Relaxed crystal structures

Hg2Ta3S6 (P-6m2), relaxed in vdW-DF-cx:
{"group": "P-6m2", "cell": {"a": 3.293, "c": 24.555}, "sites": [["Hg", "2g", 0, 0, 0.1825], ["Ta", "1a", 0, 0, 0], ["Ta", "2g", 0, 0, 0.3657], ["S", "2h", "1/3", "2/3", 0.0639], ["S", "2h", "1/3", "2/3", 0.3016], ["S", "2h", "1/3", "2/3", 0.4293]]}

SnTaS2 (P63/mmc), relaxed in vdW-DF-cx:
{"group": "P6_3/mmc", "cell": {"a": 3.295, "c": 17.456}, "sites": [["Sn", "2a", 0, 0, 0], ["Ta", "2c", "1/3", "2/3", 0.25], ["S", "4e", 0, 0, 0.1603]]}

TaSeS (P3m1), relaxed in vdW-DF-cx:
{"group": "P3m1", "cell": {"a": 3.384, "c": 6.037}, "sites": [["Ta", "1a", 0, 0, 0], ["S", "1b", "1/3", "2/3", 0.2498], ["Se", "1c", "2/3", "1/3", 0.7176]]}

TlTaS2 (P-6m2), relaxed in vdW-DF-cx:
{"group": "P-6m2", "cell": {"a": 3.312, "c": 9.084}, "sites": [["Tl", "1a", 0, 0, 0], ["Ta", "1d", "1/3", "2/3", 0.5], ["S", "2g", 0, 0, 0.3287]]}

BaTaS3 (P63/mmc), relaxed in vdW-DF-cx:
{"group": "P6_3/mmc", "cell": {"a": 6.798, "c": 5.64}, "sites": [["Ba", "2d", "1/3", "2/3", 0.75], ["Ta", "2a", 0, 0, 0], ["S", "6h", 0.173, 0.346, 0.25]]}

PbTaS2 (P63/mmc), relaxed in vdW-DF-cx:
{"group": "P6_3/mmc", "cell": {"a": 3.332, "c": 17.847}, "sites": [["Pb", "2a", 0, 0, 0], ["Ta", "2c", "1/3", "2/3", 0.25], ["S", "4e", 0, 0, 0.1632]]}

Sn3TaS2 (R3m), relaxed in optB86b-vdW:
{"group": "R3m", "cell": {"a": 3.312, "c": 43.657}, "sites": [["Ta", "3a", 0, 0, 0.3333], ["S", "3a", 0, 0, 0.0358], ["S", "3a", 0, 0, 0.9642], ["Sn", "3a", 0, 0, 0.1004], ["Sn", "3a", 0, 0, 0.5003], ["Sn", "3a", 0, 0, 0.8988]]}

Sn2TaS2 (R3m), relaxed in vdW-DF-cx:
{"group": "R3m", "cell": {"a": 3.292, "c": 34.671}, "sites": [["Ta", "3a", 0, 0, 0.3333], ["S", "3a", 0, 0, 0.0449], ["S", "3a", 0, 0, 0.9549], ["Sn", "3a", 0, 0, 0.124], ["Sn", "3a", 0, 0, 0.8755]]}

KTa3S6 (P-62m), relaxed in vdW-DF-cx:
{"group": "P-62m", "cell": {"a": 5.756, "c": 8.112}, "sites": [["K", "1a", 0, 0, 0], ["Ta", "1b", 0, 0, 0.5], ["Ta", "2d", "1/3", "2/3", 0.5], ["S", "6i", 0.335, 0, 0.3085]]}

Hg3TaS2 (R3m), relaxed in optB86b-vdW:
{"group": "R3m", "cell": {"a": 3.3, "c": 44.436}, "sites": [["Ta", "3a", 0, 0, 0.3333], ["S", "3a", 0, 0, 0.0352], ["S", "3a", 0, 0, 0.9647], ["Hg", "3a", 0, 0, 0.1035], ["Hg", "3a", 0, 0, 0.4999], ["Hg", "3a", 0, 0, 0.8963]]}

PbTaS2 (P-6m2), relaxed in optB86b-vdW:
{"group": "P-6m2", "cell": {"a": 3.333, "c": 8.527}, "sites": [["Pb", "1e", "2/3", "1/3", 0], ["Ta", "1d", "1/3", "2/3", 0.5], ["S", "2g", 0, 0, 0.3161]]}

GeTaS2 (P63/mmc), relaxed in optB86b-vdW:
{"group": "P6_3/mmc", "cell": {"a": 3.256, "c": 16.921}, "sites": [["Ge", "2a", 0, 0, 0], ["Ta", "2c", "1/3", "2/3", 0.25], ["S", "4e", 0, 0, 0.1561]]}

NaSnTa2S4 (R-3m), relaxed in optB86b-vdW:
{"group": "R-3m", "cell": {"a": 3.348, "c": 47.789}, "sites": [["Sn", "3a", 0, 0, 0], ["Na", "3b", 0, 0, 0.5], ["Ta", "6c", 0, 0, 0.4251], ["S", "6c", 0, 0, 0.0596], ["S", "6c", 0, 0, 0.1248]]}

HgTaS2 (P-6m2), relaxed in vdW-DF-cx:
{"group": "P-6m2", "cell": {"a": 3.288, "c": 8.99}, "sites": [["Hg", "1b", 0, 0, 0.5], ["Ta", "1a", 0, 0, 0], ["S", "2h", "1/3", "2/3", 0.1746]]}
